Relaxed structures: FePd2Cu

One point defect at a time was put into FePd2Cu: Pd vacancy; O interstitial. The perfect cell has 32 atoms. Its lattice was held, and the atoms relaxed.

A neutral Pd vacancy in FePd2Cu (P4/mmm), 32-atom cell, spin-polarized, relaxed in PBEsol:
{"group": "I4mm", "cell": {"a": 7.695, "c": 14.184}, "sites": [["Cu", "8d", 0, 0.2426, 0.2482], ["Cu", "8d", 0, 0.2485, 0.7495], ["Fe", "8d", 0, 0.2486, 0.0016], ["Fe", "8d", 0, 0.2524, 0.5002], ["Pd", "2a", 0, 0, 0.377], ["Pd", "2a", 0, 0, 0.6233], ["Pd", "2a", 0, 0, 0.8781], ["Pd", "4b", 0, 0.5, 0.126], ["Pd", "4b", 0, 0.5, 0.3746], ["Pd", "8c", 0.2447, 0.2447, 0.1242], ["Pd", "8c", 0.2499, 0.2499, 0.3753]]}

A neutral Pd vacancy in FePd2Cu (P4/mmm), 32-atom cell, spin-polarized, relaxed in r2SCAN:
{"group": "I4mm", "cell": {"a": 7.851, "c": 14.036}, "sites": [["Cu", "8d", 0, 0.24, 0.2474], ["Cu", "8d", 0, 0.2449, 0.7499], ["Fe", "8d", 0, 0.2501, 0.0028], ["Fe", "8d", 0, 0.2546, 0.4993], ["Pd", "2a", 0, 0, 0.3761], ["Pd", "2a", 0, 0, 0.6214], ["Pd", "2a", 0, 0, 0.8813], ["Pd", "4b", 0, 0.5, 0.1286], ["Pd", "4b", 0, 0.5, 0.3715], ["Pd", "8c", 0.2469, 0.2469, 0.1255], ["Pd", "8c", 0.2499, 0.2499, 0.3741]]}

A neutral O interstitial in FePd2Cu (P4/mmm), 32-atom cell, spin-polarized, relaxed in PBEsol:
{"group": "I4/mmm", "cell": {"a": 7.695, "c": 14.184}, "sites": [["Cu", "8i", 0, 0.2606, 0], ["Cu", "8j", 0, 0.2462, 0.5], ["Fe", "16n", 0, 0.2582, 0.2527], ["O", "2a", 0, 0, 0], ["Pd", "4e", 0, 0, 0.1457], ["Pd", "4e", 0, 0, 0.3739], ["Pd", "8g", 0, 0.5, 0.1238], ["Pd", "16m", 0.2495, 0.2495, 0.1262]]}

A neutral O interstitial in FePd2Cu (P4/mmm), 32-atom cell, spin-polarized, relaxed in r2SCAN:
{"group": "I4/mmm", "cell": {"a": 7.851, "c": 14.036}, "sites": [["Cu", "8i", 0, 0.2551, 0], ["Cu", "8j", 0, 0.2442, 0.5], ["Fe", "16n", 0, 0.2622, 0.2542], ["O", "2a", 0, 0, 0], ["Pd", "4e", 0, 0, 0.1508], ["Pd", "4e", 0, 0, 0.3736], ["Pd", "8g", 0, 0.5, 0.1198], ["Pd", "16m", 0.2489, 0.2489, 0.1255]]}
